Relaxed point defects in CdPb3Ru4O14 (C2)

Each is one defect in a periodic cell, named by the atoms that it adds and removes. Nearby atoms may have rearranged, and its site needn't be the most stable one. Unless it was free, the lattice is the bulk crystal's, which may come from another functional.

One O vacancy (Cd4O55Pb12Ru16, net moment 0.1 μB), relaxed in r2SCAN:
87
Lattice="4.4727 7.2184 -5.9717 8.2803 -7.2184 6.0592 25.5061 -14.4369 0.175" pbc="T T T"
Pb 2.28 3.598 -2.985
Pb 24.712 -8.971 -2.859
Pb 8.537 0.038 -2.864
Pb 21.389 -7.196 -2.8
O 19.639 -3.584 -1.994
O 13.27 -0.019 -1.988
O 32.39 -10.829 -1.913
O 26.022 -7.217 -1.903
O 15.763 -1.447 -1.856
O 2.897 1.447 -1.87
O 9.398 2.184 -1.894
O 28.496 -8.649 -1.757
O 15.664 -5.754 -1.808
O 22.089 -5.026 -1.76
O 12.999 -3.55 -1.798
O 9.343 -2.166 -1.841
O 25.762 -10.792 -1.713
O 22.011 -9.375 -1.718
O 19.435 -7.17 -1.727
O 9.972 0.023 -0.565
O 16.275 -3.576 -0.516
O 29.004 -10.8 -0.435
O 22.596 -7.185 -0.441
O 17.883 -8.674 -0.252
O 5.15 -1.389 -0.345
O 17.862 -5.717 -0.176
O 11.483 -5.047 -0.234
O 30.626 -12.979 -0.082
O 24.261 -12.24 -0.082
O 24.218 -9.325 -0.104
O 11.481 -2.151 -0.08
Cd 6.403 -3.51 0.005
Ru 22.33 -12.601 0.137
Cd 19.15 -10.76 0.093
Ru 15.957 -8.988 0.082
Ru 19.106 -7.152 0.146
Cd 12.736 -7.137 0.063
Ru 9.539 -5.379 0.096
Ru 15.987 -5.374 0.059
Ru 12.786 -3.542 0.101
Ru 9.607 -1.779 0.055
Cd 25.482 -14.326 0.153
Ru 28.722 -12.61 0.16
Ru 25.525 -10.736 0.175
Ru 22.316 -8.992 0.155
O 7.657 -1.431 0.241
Ru 31.889 -14.383 0.287
O 33.204 -13 0.325
O 14.074 -2.133 0.346
O 26.801 -9.289 0.423
O 14.042 -5.07 0.397
O 26.796 -12.24 0.522
O 20.376 -8.651 0.525
O 20.395 -5.735 0.471
O 21.998 -10.806 0.728
O 15.672 -7.186 0.653
O 9.235 -3.574 0.657
O 28.395 -14.407 0.75
O 16.281 -9.408 1.931
O 29.045 -16.569 2.044
O 22.582 -12.997 2.01
O 9.848 -5.762 1.95
O 16.212 -5 1.977
O 31.7 -14.406 2.094
O 28.954 -12.269 2.103
O 22.533 -8.658 2.071
O 12.206 -7.223 2.115
O 18.698 -7.189 2.088
O 12.625 -3.652 2.069
O 5.912 -3.584 2.095
O 35.256 -15.859 2.158
O 24.983 -14.437 2.219
O 18.663 -10.849 2.185
O 25.351 -10.665 2.153
Pb 13.896 -5.336 2.856
Pb 13.643 -8.9 3.027
Pb 20.115 -8.933 3.024
Ru 23.276 -14.382 3.136
Pb 26.588 -12.532 3.056
Ru 16.923 -10.784 3.089
Pb 23.273 -10.804 3.121
Ru 10.51 -7.179 3.066
Pb 7.218 -5.353 3.087
Ru 29.682 -17.974 3.171
Pb 26.399 -16.141 3.265
Pb 20.004 -12.515 3.349
Ru 11.479 -8.984 6.053
